Relaxed surfaces of NbScO4 (C2/m)

Miller indices refer to the conventional cell with roughly a = 12.9 Å, b = 3.9 Å, c = 6.9 Å, beta = 107.1°. A slab's termination, or an adsorbate's site, needn't be the most stable one. Unless it was free, the lattice is the bulk crystal's, which may come from another functional.

A (110) slab (6 Nb, 24 O and 6 Sc atoms), relaxed in r2SCAN:
36
Lattice="6.7244 0 0 -1.93 6.5773 0 0 0 25.087" pbc="T T F"
O 1.099 4.738 7.446
O 3.178 2.501 7.94
O 5.128 0.214 8.061
Sc 3.01 4.689 8.102
O 5.025 4.169 8.366
Nb 4.903 1.932 8.651
O 0.028 2.443 8.992
Nb 0.055 4.706 8.956
O -0.133 6.501 9.278
Sc 1.917 1.911 9.512
O 2.007 4.225 9.763
O 4.095 1.744 10.292
O -0.247 4.358 11.079
O 1.862 2.081 11.605
Sc 1.832 4.334 11.81
O 1.959 6.319 12.163
O 3.758 3.841 12.273
Nb 3.737 1.533 12.372
Nb -1.206 4.38 12.715
O 5.498 2.073 12.814
O -1.358 6.172 12.924
Sc 0.7 1.58 13.276
O 0.67 3.833 13.482
O 2.778 1.555 14.008
O 5.161 4.17 14.795
O 0.524 1.689 15.324
Sc 0.614 4.003 15.575
O 0.735 5.989 15.809
Nb 2.477 1.207 16.131
O 2.504 3.47 16.095
Nb 4.353 3.981 16.436
O 4.231 1.744 16.721
Sc 6.246 1.225 16.985
O 4.128 5.699 17.026
O -0.647 3.412 17.147
O 1.433 1.176 17.641

A (001) slab (4 Nb, 16 O and 4 Sc atoms), relaxed in r2SCAN:
24
Lattice="3.9008 0 0 -1.9504 6.4353 0 0 0 26.2436" pbc="T T F"
O 0 0.143 7.419
O 0 3.928 7.541
O 1.95 2.291 7.76
Sc 1.95 4.558 7.863
Nb 0 1.887 8.046
O 0 1.749 9.839
O 1.95 4.675 9.866
Nb 1.95 4.568 11.672
Sc 0 1.942 11.837
O 0 4.159 11.816
O 1.95 2.508 12.176
O 1.95 6.36 12.244
O 1.95 4.494 14
O 0 1.911 14.068
O 1.95 0.26 14.428
Sc 1.95 2.476 14.407
Nb 1.95 6.286 14.572
O 1.95 2.669 16.405
O 1.95 6.179 16.378
Nb 1.95 2.532 18.198
Sc 1.95 6.296 18.381
O 0 2.128 18.484
O 1.95 0.491 18.702
O 1.95 4.276 18.825

A (40-1) slab (8 Nb, 32 O and 8 Sc atoms), relaxed in r2SCAN:
48
Lattice="3.9008 0 0 1.9504 13.3209 0 0 0 26.5534" pbc="T T F"
O 3.901 2.52 7.47
O 1.95 4.571 7.492
Nb 3.901 4.633 7.95
O 3.901 6.485 8.137
O 1.95 9.064 8.096
O 1.95 13.035 8.382
Sc 3.901 8.429 8.576
Sc 1.95 11.012 8.711
Nb 3.901 1.461 8.931
O 3.901 10.68 9.106
O 1.95 1.5 9.448
O 3.901 3.997 9.652
O 3.901 8.452 10.62
O 1.95 10.679 10.782
O 3.901 1.647 11.112
Nb 3.901 10.727 11.22
Sc 1.95 1.202 11.594
O 3.901 12.483 11.607
Sc 3.901 3.803 11.669
O 3.901 5.821 11.907
O 1.95 3.348 12.135
Nb 3.901 7.575 12.3
O 1.95 7.647 12.719
O 3.901 9.817 12.849
O 1.95 1.183 13.705
O 3.901 3.353 13.834
Nb 1.95 3.425 14.254
O 3.901 7.652 14.418
O 1.95 5.179 14.646
Sc 1.95 7.197 14.885
O 3.901 11.838 14.947
Sc 3.901 9.798 14.96
Nb 1.95 0.273 15.334
O 1.95 9.353 15.441
O 3.901 0.321 15.772
O 1.95 2.548 15.934
O 1.95 7.003 16.901
O 3.901 9.5 17.105
O 1.95 0.321 17.447
Nb 1.95 9.539 17.622
Sc 1.95 13.309 17.842
Sc 1.95 2.571 17.978
O 1.95 11.286 18.171
O 1.95 4.515 18.416
O 3.901 1.936 18.458
Nb 1.951 6.367 18.603
O 3.901 6.429 19.061
O 1.95 8.48 19.084

A (100) slab (4 Nb, 16 O and 4 Sc atoms), relaxed in r2SCAN:
24
Lattice="3.9008 0 0 0 6.8546 0 0 0 28.4729" pbc="T T F"
O 0 2.755 7.83
O 0 0.142 9.325
Nb 0 2.024 9.365
O 1.95 2.202 9.915
Sc 0 5.565 10.606
O 0 3.47 11
O 1.95 5.392 11.194
Sc 1.95 3.216 11.71
O 0 6.276 12.608
O 1.95 1.4 12.673
Nb 1.95 6.489 13.029
O 1.95 4.222 13.577
O 1.95 6.42 14.895
Nb 1.95 4.152 15.443
O 1.95 2.386 15.799
O 0 4.365 15.864
Sc 1.95 0.571 16.763
O 1.95 5.25 17.279
O 0 0.317 17.473
Sc 0 5.076 17.867
O 1.95 1.585 18.558
Nb 0 1.762 19.107
O 0 3.645 19.148
O 0 1.032 20.643

A (60-1) slab (10 Nb, 40 O and 10 Sc atoms), relaxed in r2SCAN:
60
Lattice="3.9008 0 0 1.9504 19.6576 0 0 0 27.5298" pbc="T T F"
O 3.901 2.546 7.838
O 1.95 19.315 8.547
Nb 3.901 1.434 9.132
O 1.95 15.54 9.158
O 1.95 11.083 9.362
Sc 1.95 17.557 9.434
O 3.901 9.077 9.606
O 1.95 1.45 9.721
O 3.901 13.058 9.669
Sc 3.901 15.025 9.726
Nb 3.901 11.205 9.789
O 3.901 17.329 9.957
O 3.901 6.488 10.984
O 3.901 2.436 11.106
Nb 3.901 8.316 11.24
Sc 3.901 4.563 11.452
O 3.901 10.82 11.573
O 1.95 17.689 11.573
Sc 1.95 1.956 11.715
O 1.95 8.425 11.722
O 3.901 15.361 11.754
O 1.95 4.18 11.865
Nb 3.901 17.804 11.983
O 3.901 19.593 12.165
O 3.901 8.791 13.369
O 3.901 4.476 13.528
O 3.901 13.025 13.475
Nb 3.901 14.816 13.532
Sc 3.901 10.979 13.63
O 3.901 17.084 13.722
O 1.951 2.322 13.807
Sc 1.95 8.426 13.9
Nb 1.95 4.589 13.998
O 1.95 14.929 14.002
O 1.951 6.38 14.055
O 1.95 10.614 14.161
O 3.901 19.47 15.364
Nb 1.95 1.601 15.546
O 3.901 15.225 15.665
O 1.95 4.044 15.775
O 3.901 10.98 15.807
Sc 3.901 17.449 15.815
O 3.901 1.716 15.957
O 1.95 8.585 15.957
Sc 1.95 14.842 16.078
Nb 1.95 11.089 16.29
O 1.95 16.97 16.424
O 1.95 12.917 16.546
O 1.95 2.076 17.572
Nb 1.951 8.2 17.741
Sc 1.95 4.381 17.804
O 3.901 17.955 17.809
O 1.95 6.347 17.861
O 1.95 10.329 17.923
Sc 3.901 1.848 18.096
O 3.901 8.322 18.168
O 3.901 3.865 18.372
Nb 1.95 17.971 18.398
O 3.901 0.09 18.983
O 1.95 16.859 19.691

A (111) slab (8 Nb, 32 O and 8 Sc atoms), relaxed in r2SCAN:
48
Lattice="6.7244 0 0 -0.7986 7.8463 0 0 0 28.4347" pbc="T T F"
O 2.29 6.567 7.431
O -0.579 6.019 8.182
Sc 4.199 6.708 8.221
O 5.147 0.753 8.864
Nb 1.158 6.216 8.865
O 3.241 5.81 9.602
O 1.006 7.755 9.789
O 3.189 2.614 9.97
Nb 4.905 1.804 10.34
O 0.978 4.805 10.397
O 0.031 2.052 10.853
Sc 3.097 4.49 11.02
Sc 1.925 1.398 11.095
O 5.04 3.802 11.198
O 4.105 0.763 11.639
Nb 0.065 4.037 11.932
O 1.93 3.256 12.32
O 3.147 5.952 12.481
O 1.87 0.488 12.983
O -0.133 5.518 12.961
Nb 2.967 7.485 13.383
O -0.257 2.77 13.566
O 4.709 7.769 14.054
Sc 1.821 2.413 14.212
Sc -0.088 7.117 14.222
O 3.748 1.76 14.381
O 1.99 6.76 14.869
Nb 5.49 2.044 15.052
O 0.662 1.195 15.452
O 1.866 4.011 15.474
O 5.31 3.578 15.953
O -0.197 6.273 16.115
Nb 1.668 5.492 16.503
O 5.151 0.92 16.796
O 3.417 5.727 17.237
Sc 0.606 0.285 17.339
Sc 5.36 5.039 17.415
O 1.702 7.477 17.581
O 0.755 4.724 18.038
Nb 3.552 7.725 18.094
O 5.268 6.915 18.465
O 0.727 1.774 18.646
O 5.217 3.719 18.833
O 4.109 0.93 19.571
Nb 0.575 3.313 19.57
Sc 4.259 2.822 20.214
O 2.312 3.51 20.253
O 6.168 2.962 21.004
